Relaxed point defects in CdAgGaTe3 (C222)

Each is one defect in a periodic cell, named by the atoms that it adds and removes. Nearby atoms may have rearranged, and its site needn't be the most stable one. Unless it was free, the lattice is the bulk crystal's, which may come from another functional.

Ag in place of one Te atom (Ag9Cd8Ga8Te23, charge +2, atomic moments summing to 0.6 μB), loosely relaxed in r2SCAN+rVV10:
48
Lattice="3.1433 9.3306 6.4651 3.1433 -9.3306 6.4651 12.5732 0 0" pbc="T T T"
Te 4.774 -1.665 1.579
Te 7.827 1.711 1.606
Te 11.156 -1.564 1.77
Ag 12.956 0.476 2.999
Ga 12.742 3.016 3.107
Ga 12.613 -3.262 3.245
Ga 6.286 -3.109 3.214
Ga 6.295 3.122 3.207
Cd 3.308 -0.092 3.337
Cd 9.33 0.091 3.343
Te 10.966 -4.671 4.73
Te 4.623 -4.555 4.71
Te 7.895 4.633 4.686
Te 14.073 4.699 4.707
Te 13.996 -1.614 4.818
Te 4.735 1.753 4.84
Te 7.799 -1.702 4.852
Te 10.961 1.821 4.893
Ag 6.576 -5.818 6.04
Cd 6.286 0.038 6.443
Ag 15.642 3.304 6.42
Ag 12.575 -6.035 6.471
Ag 9.293 -3.344 6.505
Ag 15.671 -3.113 6.518
Ag 6.362 6.026 6.489
Ag 12.674 6.284 6.507
Cd 12.387 0.06 6.563
Ag 9.366 3.363 6.611
Te 14.125 1.675 8.048
Te 11.023 -1.835 8.076
Te 4.781 -1.633 8.108
Te 7.844 1.664 8.125
Te 7.726 -4.79 8.237
Te 14.215 -4.714 8.199
Te 4.736 4.606 8.183
Te 11.086 4.77 8.18
Cd 9.441 -0.096 9.646
Ga 12.614 3.137 9.629
Ga 6.234 -3.157 9.692
Ga 12.646 -3.177 9.684
Cd 15.728 0.031 9.701
Ga 6.322 3.122 9.696
Te 11.085 1.63 11.169
Te 7.888 -1.807 11.277
Te 14.121 -1.675 11.276
Te 17.35 1.739 11.337
Cd 6.217 -0.154 12.696
Cd 12.608 0.036 12.897

Ag in place of one Te atom (Ag9Cd8Ga8Te23, charge -2, atomic moments summing to 0.6 μB), relaxed in r2SCAN+rVV10:
48
Lattice="3.1433 9.3306 6.4651 3.1433 -9.3306 6.4651 12.5732 0 0" pbc="T T T"
Te 4.782 -1.734 1.601
Te 7.825 1.658 1.621
Te 11.29 -1.398 1.651
Ag 13.105 0.634 1.935
Cd 3.076 0.051 2.998
Ga 12.767 3.023 3.075
Ga 6.266 -3.224 3.217
Ga 6.26 3.071 3.226
Ga 12.535 -3.088 3.259
Cd 9.445 -0.005 3.303
Te 4.796 -4.863 4.748
Te 11.004 -4.698 4.722
Te 7.808 4.636 4.716
Te 7.778 -1.727 4.826
Te 14.149 -1.685 4.829
Te 4.714 1.622 4.819
Te 14.056 4.74 4.803
Te 11.041 1.74 4.877
Cd 4.636 -8.06 5.861
Ag 6.228 6.227 6.329
Ag 12.672 -6.133 6.413
Ag 3.174 -3.344 6.392
Ag 15.676 3.234 6.438
Ag 9.251 -3.407 6.481
Cd 12.475 -0.073 6.453
Cd 6.282 -0.014 6.496
Ag 9.467 3.293 6.536
Ag 12.683 6.411 6.528
Te 4.763 -1.767 8.08
Te 10.883 -1.762 8.076
Te 14.123 1.589 8.067
Te 7.771 1.744 8.104
Ag 5.595 -6.838 8.157
Te 7.621 -4.964 8.16
Te 14.134 -4.669 8.245
Te 4.665 4.754 8.155
Te 11.141 4.76 8.169
Ga 6.293 -3.216 9.735
Ga 12.527 -3.16 9.653
Cd 9.384 -0.02 9.732
Cd 15.803 -0.029 9.716
Ga 12.6 3.074 9.653
Ga 6.171 3.209 9.674
Te 7.623 -1.603 11.305
Te 14.031 -1.637 11.27
Te 17.477 1.609 11.334
Te 10.93 1.845 11.3
Cd 12.466 0.086 12.861

Ag in place of one Ga atom (Ag9Cd8Ga7Te24, charge -2), relaxed in r2SCAN+rVV10:
48
Lattice="3.1433 9.3306 6.4651 3.1433 -9.3306 6.4651 12.5732 0 0" pbc="T T T"
Cd 0.075 -0.003 0.014
Te 1.626 1.634 1.545
Te 4.81 -1.738 1.625
Te 7.813 1.658 1.647
Te 11.046 -1.636 1.662
Cd 3.152 -0.005 3.128
Ga 6.291 -3.211 3.232
Ga 12.577 -3.102 3.227
Ga 6.287 3.124 3.232
Ag 12.582 3.102 3.237
Cd 9.427 0.001 3.326
Te 10.994 -4.644 4.683
Te 7.851 4.651 4.717
Te 4.702 -4.667 4.763
Te 7.77 -1.735 4.836
Te 14.11 -1.642 4.795
Te 4.763 1.653 4.813
Te 14.212 4.715 4.774
Te 10.95 1.633 4.918
Ag 6.333 -6.129 6.43
Cd 12.506 -0.007 6.442
Ag 3.204 3.266 6.448
Ag 12.518 -6.056 6.47
Ag 9.434 -3.221 6.475
Ag 15.665 -3.177 6.475
Cd 6.27 -0.016 6.486
Ag 9.384 3.197 6.493
Ag 6.283 6.112 6.453
Ag 12.62 6.161 6.457
Te 14.148 1.66 8.05
Te 4.786 -1.722 8.13
Te 10.999 -1.653 8.12
Te 7.74 1.72 8.147
Te 7.865 -4.679 8.212
Te 14.083 -4.627 8.161
Te 4.727 4.681 8.237
Te 11.017 4.659 8.163
Ga 12.55 -3.177 9.611
Ga 12.632 3.142 9.619
Cd 15.718 -0.036 9.697
Cd 9.436 0.073 9.693
Ga 6.312 -3.172 9.78
Ga 6.234 3.142 9.773
Te 11.121 1.724 11.244
Te 7.867 -1.65 11.268
Te 14.071 -1.721 11.263
Te 17.287 1.662 11.341
Cd 12.591 -0.013 12.907

Ag in place of one Ga atom (Ag9Cd8Ga7Te24, charge -1, atomic moments summing to 0.7 μB), relaxed in r2SCAN+rVV10:
48
Lattice="3.1433 9.3306 6.4651 3.1433 -9.3306 6.4651 12.5732 0 0" pbc="T T T"
Cd 0.065 0.007 0.026
Te 4.807 -1.732 1.621
Te 1.626 1.647 1.572
Te 7.813 1.672 1.65
Te 11.043 -1.65 1.657
Cd 3.161 -0.011 3.142
Ga 6.286 -3.204 3.23
Ga 12.578 -3.116 3.226
Ga 6.284 3.142 3.232
Ag 12.581 3.125 3.238
Cd 9.407 -0.01 3.314
Te 10.99 -4.649 4.692
Te 7.867 4.654 4.71
Te 4.707 -4.674 4.765
Te 7.767 -1.737 4.837
Te 14.108 -1.652 4.798
Te 4.762 1.664 4.811
Te 14.23 4.709 4.765
Te 10.951 1.636 4.886
Ag 6.342 -6.129 6.436
Cd 12.51 0 6.436
Ag 6.301 6.103 6.45
Ag 12.526 -6.064 6.469
Ag 9.423 -3.228 6.474
Ag 15.659 -3.19 6.47
Cd 6.256 -0.021 6.48
Ag 9.376 3.191 6.485
Ag 3.199 3.259 6.451
Ag 12.626 6.144 6.458
Te 4.767 -1.727 8.126
Te 10.994 -1.653 8.106
Te 7.745 1.7 8.137
Te 14.135 1.665 8.055
Te 7.851 -4.67 8.219
Te 14.071 -4.629 8.169
Te 4.735 4.676 8.227
Te 11.009 4.652 8.156
Ga 12.546 -3.148 9.616
Ga 12.621 3.146 9.629
Cd 15.718 -0.019 9.696
Cd 9.438 0.063 9.696
Ga 6.319 -3.138 9.776
Ga 6.244 3.143 9.763
Te 14.092 -1.728 11.266
Te 7.874 -1.648 11.292
Te 11.119 1.707 11.259
Te 17.299 1.667 11.337
Cd 12.607 -0.015 12.913

Cd in place of one Te atom (Ag8Cd9Ga8Te23, charge -2), loosely relaxed in r2SCAN+rVV10:
48
Lattice="3.1433 9.3306 6.4651 3.1433 -9.3306 6.4651 12.5732 0 0" pbc="T T T"
Te 1.45 1.633 1.549
Te 11.09 -1.575 1.625
Te 4.79 -1.693 1.67
Te 7.7 1.579 1.654
Ga 6.186 3.217 3.106
Ga 12.65 -3.056 3.154
Cd 3.174 0.113 3.156
Ga 12.573 3.254 3.231
Ga 6.211 -3.185 3.344
Cd 9.394 -0.037 3.274
Te 11.003 -4.551 4.607
Te 7.793 4.694 4.646
Cd 14.201 4.704 4.603
Te 4.675 -4.729 4.847
Te 14.16 -1.626 4.777
Te 10.923 1.697 4.821
Te 4.428 2.112 4.797
Te 7.626 -1.56 4.875
Ag 9.551 -2.937 6.318
Cd 12.569 0.094 6.347
Cd 5.977 0.319 6.297
Cd 9.625 9.049 6.325
Ag 12.304 -6.17 6.395
Ag 9.342 3.282 6.43
Ag 6.253 6.233 6.421
Ag 6.345 -6.203 6.529
Ag 15.642 -3.183 6.546
Ag 15.154 3.615 6.81
Ag 13.046 5.582 6.839
Te 13.974 -4.759 8.038
Te 7.995 -4.54 7.959
Te 4.785 -1.575 7.956
Te 11.16 -1.599 8.116
Te 7.707 1.74 8.08
Te 4.765 4.687 8.181
Te 14.089 1.521 8.264
Te 10.907 4.616 8.306
Ga 6.301 -3.175 9.602
Ga 12.632 -3.209 9.645
Cd 9.524 0.174 9.61
Ga 12.583 3.12 9.713
Cd 15.712 -0.248 9.782
Ga 6.233 3.15 9.755
Te 7.947 -1.582 11.1
Te 17.227 1.667 11.278
Te 14.371 -2.166 11.427
Te 11.192 1.619 11.376
Cd 6.374 -0.031 12.739

Cd in place of one Te atom (Ag8Cd9Ga8Te23, charge -4), relaxed in r2SCAN+rVV10:
48
Lattice="3.1433 9.3306 6.4651 3.1433 -9.3306 6.4651 12.5732 0 0" pbc="T T T"
Te 7.989 1.578 1.281
Te 1.417 1.703 1.526
Te 11.121 -1.552 1.64
Te 4.751 -1.599 1.657
Ga 12.625 -3.11 3.14
Cd 9.412 0.107 3.144
Cd 3.041 0.126 3.189
Ga 6.22 -3.072 3.301
Ga 6.167 2.724 3.325
Ga 12.633 3.293 3.33
Te 10.915 -4.504 4.622
Te 7.862 4.714 4.58
Cd 14.291 4.713 4.69
Te 4.724 -4.675 4.775
Te 14.094 -1.692 4.789
Te 7.607 -1.381 4.779
Te 10.972 1.697 4.834
Te 3.845 1.889 5.182
Ag 12.528 -6.006 6.189
Ag 9.323 -2.936 6.289
Cd 5.852 0.353 6.317
Cd 9.675 9.058 6.325
Cd 12.567 0.062 6.407
Ag 9.407 3.379 6.394
Ag 6.356 6.215 6.351
Ag 6.356 -6.1 6.549
Ag 15.708 -3.167 6.511
Ag 13.063 5.606 6.907
Ag 14.998 3.617 7.034
Te 7.789 1.722 7.941
Te 4.863 -1.643 8.02
Te 14.078 -4.743 8.078
Te 8.084 -4.639 8.059
Te 11.12 -1.686 8.064
Te 4.757 4.695 8.091
Te 10.925 4.664 8.326
Te 13.972 1.508 8.413
Ga 6.373 -3.321 9.586
Cd 9.47 0.063 9.553
Ga 6.355 3.198 9.597
Ga 12.683 -3.196 9.679
Cd 15.796 -0.212 9.786
Ga 12.45 3.086 9.855
Te 7.897 -1.62 11.113
Te 17.367 1.741 11.141
Te 14.437 -2.099 11.396
Te 11.025 1.528 11.419
Cd 6.348 0.001 12.739

Cd in place of one Te atom (Ag8Cd9Ga8Te23, charge +1, atomic moments summing to 0.6 μB), relaxed in r2SCAN+rVV10:
48
Lattice="3.1433 9.3306 6.4651 3.1433 -9.3306 6.4651 12.5732 0 0" pbc="T T T"
Te 4.792 -1.675 1.628
Te 11.136 -1.697 1.564
Te 7.784 1.691 1.616
Te 1.475 1.746 1.701
Cd 9.367 -0.094 3.126
Ga 6.256 -3.159 3.237
Ga 12.596 -3.147 3.243
Cd 3.095 -0.017 3.171
Ga 6.279 3.205 3.187
Ga 12.468 3.067 3.412
Te 10.99 -4.627 4.721
Te 4.648 1.79 4.742
Te 7.866 4.655 4.725
Cd 14.156 4.68 4.676
Te 4.733 -4.697 4.753
Te 7.737 -1.657 4.817
Te 14.15 -1.73 4.834
Te 10.898 1.526 4.845
Cd 3.195 -9.25 6.408
Ag 12.537 -6.119 6.438
Ag 9.396 -3.145 6.427
Cd 12.542 -0.079 6.409
Cd 6.192 0.097 6.405
Ag 6.331 6.148 6.448
Cd 9.532 9.239 6.415
Ag 6.327 -6.147 6.502
Ag 15.748 -3.251 6.532
Ag 9.39 3.165 6.45
Ag 15.78 3.124 6.624
Ag 12.512 6.17 6.593
Te 4.837 -1.706 8.111
Te 11.067 -1.728 8.114
Te 7.772 1.678 8.097
Te 14.006 1.676 8.064
Te 14.164 -4.758 8.215
Te 7.84 -4.589 8.204
Te 10.958 4.61 8.193
Te 4.755 4.716 8.192
Cd 15.768 0.023 9.597
Cd 9.528 0.083 9.637
Ga 12.6 -3.22 9.662
Ga 6.296 3.157 9.701
Ga 12.573 3.168 9.714
Ga 6.396 -3.042 9.832
Te 14.227 -1.773 11.206
Te 7.963 -1.554 11.307
Te 11.116 1.674 11.327
Te 17.311 1.712 11.257

Cd in place of one Ga atom (Ag8Cd9Ga7Te24, charge -1), relaxed in r2SCAN+rVV10:
48
Lattice="3.1433 9.3306 6.4651 3.1433 -9.3306 6.4651 12.5732 0 0" pbc="T T T"
Te 1.655 1.595 1.52
Te 4.805 -1.732 1.623
Te 7.807 1.665 1.646
Te 11.051 -1.647 1.659
Ga 6.29 -3.197 3.232
Ga 12.576 -3.121 3.227
Cd 3.178 -0.027 3.174
Ga 6.287 3.132 3.233
Cd 12.579 3.103 3.239
Cd 9.401 -0.023 3.284
Te 10.988 -4.647 4.689
Te 7.851 4.658 4.721
Te 4.706 -4.67 4.752
Te 7.772 -1.729 4.837
Te 14.103 -1.653 4.799
Te 4.769 1.661 4.816
Te 14.242 4.752 4.814
Te 10.921 1.593 4.947
Ag 6.343 -6.104 6.42
Ag 12.508 -6.093 6.449
Ag 9.434 -3.217 6.466
Ag 15.702 -3.168 6.452
Cd 6.276 -0.012 6.479
Cd 12.546 -0.025 6.473
Ag 3.208 3.233 6.471
Ag 9.373 3.224 6.505
Ag 6.282 6.116 6.457
Ag 12.584 6.171 6.477
Te 14.054 -4.593 8.119
Te 4.784 -1.711 8.123
Te 11.004 -1.665 8.12
Te 7.749 1.71 8.142
Te 14.14 1.668 8.066
Te 7.869 -4.673 8.206
Te 4.732 4.681 8.23
Te 11.012 4.661 8.173
Ga 12.542 -3.155 9.649
Ga 12.617 3.144 9.633
Ga 6.324 -3.151 9.741
Cd 15.721 -0.027 9.696
Cd 9.436 0.063 9.694
Ga 6.246 3.144 9.757
Te 7.861 -1.659 11.269
Te 14.077 -1.708 11.266
Te 11.113 1.714 11.25
Te 17.297 1.671 11.326
Cd 6.322 -0.017 12.917
Cd 12.584 -0.009 12.913

Ga in place of one Te atom (Ag8Cd8Ga9Te23, charge +1), relaxed in r2SCAN+rVV10:
48
Lattice="3.1433 9.3306 6.4651 3.1433 -9.3306 6.4651 12.5732 0 0" pbc="T T T"
Te 4.773 -1.674 1.621
Te 11.118 -1.734 1.556
Te 7.77 1.687 1.619
Te 1.518 1.814 1.699
Cd 9.355 -0.111 3.12
Ga 6.253 -3.159 3.219
Ga 12.596 -3.159 3.246
Cd 3.096 0.019 3.168
Ga 6.266 3.198 3.2
Ga 12.517 3.145 3.458
Ga 14.141 4.646 4.647
Te 4.742 -4.695 4.741
Te 10.985 -4.636 4.737
Te 7.866 4.655 4.727
Te 7.714 -1.658 4.817
Te 14.151 -1.717 4.822
Te 10.918 1.532 4.789
Te 4.635 1.811 4.793
Ag 9.383 -3.145 6.436
Cd 12.536 -0.062 6.396
Ag 9.425 3.168 6.428
Ag 12.657 6.035 6.432
Cd 9.535 9.223 6.417
Cd 3.21 -9.234 6.502
Ag 6.388 -6.118 6.47
Ag 12.542 -6.115 6.46
Ag 3.175 -3.225 6.514
Cd 6.175 0.064 6.464
Ag 15.629 3.315 6.464
Ag 6.304 6.108 6.476
Te 14.023 1.712 8.028
Te 11.064 -1.714 8.113
Te 7.787 1.685 8.086
Te 14.179 -4.744 8.208
Te 4.831 -1.753 8.172
Te 10.993 4.639 8.16
Te 4.73 4.66 8.208
Te 7.822 -4.571 8.254
Ga 12.594 -3.223 9.646
Cd 15.768 0.038 9.592
Cd 9.485 0.057 9.649
Ga 6.302 3.123 9.719
Ga 12.571 3.173 9.696
Ga 6.356 -3.102 9.959
Te 14.243 -1.8 11.207
Te 11.127 1.655 11.304
Te 17.318 1.688 11.287
Te 7.944 -1.558 11.359

Ga in place of one Te atom (Ag8Cd8Ga9Te23, charge -3), loosely relaxed in r2SCAN+rVV10:
48
Lattice="3.1433 9.3306 6.4651 3.1433 -9.3306 6.4651 12.5732 0 0" pbc="T T T"
Te 1.502 1.635 1.578
Te 7.815 1.681 1.592
Te 4.81 -1.731 1.658
Te 11.044 -1.571 1.651
Ga 12.581 -3.101 3.151
Cd 3.138 0.008 3.153
Ga 6.249 3.145 3.158
Ga 6.283 -3.192 3.314
Cd 9.439 0.079 3.276
Ga 12.929 3.309 3.464
Te 10.998 -4.633 4.647
Te 7.827 4.649 4.683
Te 4.729 -4.668 4.842
Te 14.118 -1.697 4.793
Te 7.792 -1.631 4.806
Te 4.698 1.731 4.783
Te 11.082 1.717 4.81
Ga 14.093 4.754 5.065
Ag 12.558 -6.056 6.418
Ag 9.446 -3.163 6.393
Cd 6.162 0.024 6.443
Cd 12.566 0.024 6.416
Ag 9.42 3.207 6.415
Ag 15.615 3.311 6.429
Ag 6.283 6.173 6.433
Ag 6.36 -6.159 6.533
Ag 12.638 6.099 6.538
Ag 15.652 -3.199 6.553
Te 4.81 -1.723 8.112
Te 11.093 -1.696 8.077
Te 7.803 1.671 8.058
Te 14.131 1.651 8.11
Te 4.695 4.663 8.139
Te 14.172 -4.781 8.241
Te 7.909 -4.605 8.171
Te 10.96 4.677 8.205
Ga 12.604 -3.23 9.637
Cd 9.433 -0.012 9.641
Ga 12.569 3.13 9.649
Cd 15.726 -0.111 9.679
Ga 6.307 3.181 9.693
Ga 6.111 -3.432 9.924
Te 7.843 -1.684 11.203
Te 17.281 1.684 11.241
Te 14.104 -1.797 11.304
Te 11.062 1.671 11.255
Cd 6.324 -0.012 12.8
Cd 12.604 -0.049 12.88

Ga in place of one Te atom (Ag8Cd8Ga9Te23, charge +2, atomic moments summing to 0.7 μB), relaxed in r2SCAN+rVV10:
48
Lattice="3.1433 9.3306 6.4651 3.1433 -9.3306 6.4651 12.5732 0 0" pbc="T T T"
Te 4.772 -1.666 1.621
Te 11.105 -1.737 1.563
Te 7.782 1.7 1.62
Te 1.513 1.777 1.7
Cd 9.369 -0.084 3.123
Ga 6.26 -3.126 3.224
Cd 3.099 -0.002 3.194
Ga 6.279 3.205 3.209
Ga 12.59 -3.161 3.254
Ga 12.515 3.116 3.415
Te 4.759 -4.687 4.747
Te 10.974 -4.638 4.742
Te 7.871 4.649 4.75
Ga 14.147 4.659 4.656
Te 14.144 -1.735 4.835
Te 7.723 -1.627 4.825
Te 10.934 1.547 4.815
Te 4.619 1.831 4.782
Ag 12.55 -6.141 6.428
Ag 9.377 -3.131 6.427
Cd 12.542 -0.07 6.411
Cd 6.172 0.104 6.442
Ag 12.666 6.023 6.432
Cd 9.539 9.229 6.418
Cd 3.196 -9.258 6.471
Ag 6.376 -6.138 6.485
Ag 15.742 -3.259 6.524
Ag 9.439 3.162 6.457
Ag 15.613 3.309 6.473
Ag 6.304 6.114 6.481
Te 14.017 1.709 8.036
Te 4.815 -1.738 8.144
Te 11.057 -1.73 8.117
Te 7.794 1.679 8.095
Te 14.168 -4.758 8.22
Te 7.828 -4.583 8.231
Te 4.716 4.667 8.199
Te 10.989 4.654 8.17
Cd 15.763 0.046 9.599
Ga 12.587 -3.217 9.67
Cd 9.491 0.046 9.657
Ga 6.314 3.158 9.707
Ga 12.565 3.172 9.703
Ga 6.36 -3.082 9.878
Te 14.255 -1.802 11.214
Te 7.928 -1.59 11.342
Te 11.119 1.649 11.308
Te 17.345 1.697 11.271

Ga in place of one Te atom (Ag8Cd8Ga9Te23, charge -2, atomic moments summing to 0.5 μB), loosely relaxed in r2SCAN+rVV10:
48
Lattice="3.1433 9.3306 6.4651 3.1433 -9.3306 6.4651 12.5732 0 0" pbc="T T T"
Te 4.792 -1.71 1.645
Te 11.072 -1.634 1.625
Te 1.488 1.689 1.611
Te 7.802 1.664 1.612
Ga 12.597 -3.116 3.186
Cd 3.129 0.032 3.151
Cd 9.445 0.019 3.244
Ga 6.248 3.165 3.154
Ga 6.274 -3.183 3.281
Ga 12.803 3.341 3.431
Te 11 -4.625 4.675
Te 7.837 4.652 4.69
Te 4.707 -4.682 4.799
Te 14.125 -1.682 4.795
Te 7.77 -1.638 4.816
Te 11.048 1.69 4.795
Te 4.668 1.79 4.79
Ga 14.158 4.685 4.988
Ag 12.539 -6.091 6.419
Ag 9.438 -3.152 6.421
Cd 12.553 0.019 6.41
Cd 6.167 0.071 6.422
Ag 9.428 3.196 6.422
Ag 6.282 6.178 6.413
Ag 6.335 -6.157 6.501
Ag 15.67 -3.196 6.527
Ag 15.614 3.311 6.509
Ag 12.685 6.003 6.538
Te 4.809 -1.695 8.075
Te 11.089 -1.684 8.097
Te 14.115 1.633 8.127
Te 7.782 1.7 8.082
Te 14.14 -4.747 8.202
Te 7.884 -4.613 8.156
Te 10.97 4.648 8.211
Te 4.742 4.677 8.177
Ga 12.605 -3.211 9.65
Cd 15.739 -0.102 9.678
Cd 9.44 0.014 9.665
Ga 12.587 3.136 9.671
Ga 6.287 3.157 9.713
Ga 6.112 -3.368 9.864
Te 7.836 -1.674 11.195
Te 14.166 -1.829 11.315
Te 11.09 1.672 11.276
Te 17.307 1.67 11.266
Cd 12.629 -0.071 12.875
Cd 6.37 -0.009 12.851

Ga in place of one Ag atom (Ag7Cd8Ga9Te24, charge +2), relaxed in r2SCAN+rVV10:
48
Lattice="3.1433 9.3306 6.4651 3.1433 -9.3306 6.4651 12.5732 0 0" pbc="T T T"
Te 4.756 -1.697 1.613
Te 1.543 1.596 1.646
Te 7.857 1.702 1.615
Te 11.068 -1.726 1.695
Ga 12.567 -3.248 3.24
Cd 9.44 0.007 3.225
Ga 12.671 3.101 3.226
Ga 6.322 3.152 3.191
Ga 6.288 -3.058 3.254
Cd 3.248 0 3.251
Te 7.93 4.657 4.66
Te 14.101 4.695 4.745
Te 10.99 -4.689 4.76
Te 4.647 -4.648 4.812
Te 11.067 1.716 4.794
Te 4.766 1.766 4.818
Te 7.821 -1.656 4.851
Te 14.141 -1.714 4.903
Ag 12.619 -6.127 6.418
Cd 6.287 0.072 6.416
Ag 6.329 6.117 6.366
Cd 9.428 -9.29 6.464
Ag 6.24 -6.131 6.504
Ga 3.143 -3.195 6.463
Ag 9.429 -3.206 6.456
Cd 12.566 0.068 6.508
Ag 9.428 3.212 6.461
Ag 3.144 3.281 6.459
Ag 12.524 6.113 6.55
Cd 15.709 9.254 6.465
Te 4.716 -1.713 8.023
Te 14.212 -4.647 8.113
Te 11.032 -1.658 8.072
Te 7.788 1.714 8.131
Te 14.091 1.763 8.099
Te 7.866 -4.683 8.16
Te 4.759 4.698 8.177
Te 10.925 4.658 8.264
Ga 6.292 -3.247 9.686
Ga 12.567 -3.059 9.669
Cd 9.417 0.005 9.699
Cd 15.606 0.001 9.674
Ga 6.187 3.103 9.698
Ga 12.536 3.149 9.726
Te 7.781 -1.719 11.232
Te 14.096 -1.698 11.31
Te 17.312 1.598 11.277
Te 11.002 1.699 11.306

Ga in place of one Cd atom (Ag8Cd7Ga9Te24, charge +1), relaxed in r2SCAN+rVV10:
48
Lattice="3.1433 9.3306 6.4651 3.1433 -9.3306 6.4651 12.5732 0 0" pbc="T T T"
Ga 0.003 -0.001 0.004
Cd 6.288 0.001 0
Te 11.129 -1.603 1.543
Te 1.466 1.597 1.544
Te 4.776 -1.704 1.635
Te 7.801 1.724 1.614
Ga 6.318 -3.152 3.22
Ga 12.637 -3.139 3.22
Cd 3.147 -0.041 3.215
Cd 9.423 0.044 3.198
Ga 6.271 3.149 3.233
Ga 12.507 3.116 3.195
Te 4.738 -4.646 4.744
Te 11.03 -4.637 4.7
Te 14.131 4.601 4.693
Te 7.818 4.679 4.744
Te 7.854 -1.688 4.794
Te 14.087 -1.665 4.844
Te 4.737 1.679 4.802
Te 11.037 1.683 4.838
Ag 12.588 -6.107 6.432
Cd 6.31 0.006 6.419
Ag 12.637 6.134 6.435
Ag 6.28 -6.109 6.49
Ag 3.153 -3.191 6.466
Ag 9.434 -3.231 6.462
Cd 12.549 0.002 6.516
Ag 3.143 3.213 6.465
Ag 9.435 3.26 6.47
Ag 6.251 6.123 6.496
Te 4.776 -1.659 8.095
Te 11.006 -1.691 8.141
Te 7.831 1.682 8.098
Te 14.124 1.678 8.131
Te 7.835 -4.635 8.227
Te 14.131 -4.648 8.182
Te 4.734 4.601 8.236
Te 11.055 4.689 8.18
Ga 12.552 -3.156 9.708
Ga 6.232 -3.138 9.712
Cd 9.433 0.032 9.739
Cd 15.709 -0.04 9.722
Ga 6.357 3.116 9.737
Ga 12.589 3.149 9.696
Te 14.088 -1.711 11.303
Te 11.062 1.719 11.312
Te 7.736 -1.614 11.403
Te 17.4 1.596 11.388

Cd in place of one Ag atom (Ag17Cd19Ga18Te54, charge +1), relaxed in r2SCAN+rVV10:
108
Lattice="9.4299 -9.3306 -6.4651 9.4299 9.3306 -6.4651 9.4299 -9.3306 12.9303" pbc="T T T"
Te 17.333 -1.693 -11.287
Cd 15.731 0.007 -9.704
Te 17.285 -4.661 -8.193
Te 14.106 -1.682 -8.097
Te 20.385 -1.691 -8.096
Ag 18.858 -6.119 -6.472
Ag 15.721 -3.209 -6.458
Ag 22.006 -3.215 -6.463
Cd 12.591 0.033 -6.498
Ag 12.573 6.118 -6.466
Cd 9.429 9.313 -6.463
Ag 12.585 -6.131 -6.442
Te 10.968 -7.665 -4.826
Te 17.246 -7.645 -4.825
Te 11.078 -1.655 -4.794
Te 17.337 -1.687 -4.821
Te 7.815 1.71 -4.828
Te 14.097 1.681 -4.821
Te 7.822 -4.708 -4.692
Te 14.162 -4.677 -4.731
Te 20.428 -4.67 -4.739
Te 11.004 4.669 -4.729
Cd 12.59 -9.35 -3.213
Ga 9.475 -6.223 -3.21
Ga 15.729 -6.2 -3.216
Ga 21.986 -6.202 -3.249
Ga 12.601 -3.199 -3.21
Ga 18.858 -3.156 -3.234
Ga 6.261 -3.102 -3.205
Cd 9.388 0.031 -3.209
Cd 15.717 -0.005 -3.235
Ga 12.566 3.145 -3.235
Ga 6.284 3.157 -3.22
Ga 9.432 6.183 -3.227
Te 4.724 -4.666 -1.734
Te 10.997 -4.671 -1.72
Te 17.291 -4.669 -1.728
Te 23.559 -4.675 -1.74
Te 14.139 4.659 -1.733
Te 17.24 -11.026 -1.641
Te 14.194 -7.65 -1.628
Te 7.906 -7.637 -1.635
Te 20.469 -7.649 -1.642
Te 7.822 -1.688 -1.629
Te 14.093 -1.692 -1.647
Te 20.38 -1.689 -1.646
Te 4.757 1.686 -1.641
Te 11.049 1.679 -1.642
Cd 9.437 -9.335 0.01
Cd 15.727 -9.34 0.003
Cd 22.011 -9.325 -0.016
Ag 6.284 -6.116 0.005
Ag 12.581 -6.122 0.009
Ag 18.859 -6.121 0.004
Ag 9.431 -3.218 0.013
Ag 15.713 -3.217 -0.003
Ag 21.998 -3.21 -0.009
Cd 6.279 0.004 0.016
Cd 12.567 -0.009 -0.004
Cd 18.856 -0.004 -0.009
Te 14.198 -11.02 1.643
Te 20.469 -11.02 1.63
Te 17.243 -7.653 1.644
Te 10.962 -7.647 1.643
Te 23.533 -7.643 1.641
Te 4.763 -1.696 1.641
Te 11.054 -1.693 1.64
Te 17.337 -1.691 1.628
Te 14.097 1.681 1.631
Te 17.293 -14.003 1.717
Te 7.858 -4.673 1.738
Te 14.152 -4.673 1.734
Te 20.431 -4.661 1.726
Ga 15.69 -12.525 3.204
Ga 22.028 -12.436 3.21
Cd 12.574 -9.337 3.237
Cd 18.904 -9.302 3.211
Ga 9.428 -6.194 3.232
Ga 15.722 -6.186 3.237
Ga 22.009 -6.167 3.219
Ga 6.285 -3.159 3.235
Ga 12.572 -3.161 3.23
Ga 18.857 -3.147 3.228
Cd 9.429 -0.012 3.23
Cd 15.703 -0.019 3.215
Te 20.461 -14.038 4.695
Te 11 -4.677 4.727
Te 17.285 -4.66 4.73
Te 17.329 -16.994 4.827
Te 17.205 -10.982 4.795
Te 7.901 -7.649 4.824
Te 14.193 -7.65 4.824
Te 20.479 -7.62 4.825
Te 14.096 -1.698 4.823
Te 20.384 -1.691 4.824
Ag 15.703 -15.46 6.436
Cd 18.852 -12.547 6.465
Cd 15.693 -9.297 6.505
Ag 6.279 -6.127 6.454
Ag 12.579 -6.113 6.459
Ag 18.861 -6.092 6.462
Ag 9.43 -3.219 6.451
Ag 15.715 -3.213 6.467
Te 14.181 -11.016 8.098
Te 10.96 -7.638 8.098
Te 14.138 -4.667 8.204
Cd 12.559 -9.325 9.706
Ga 9.39 -6.225 9.671
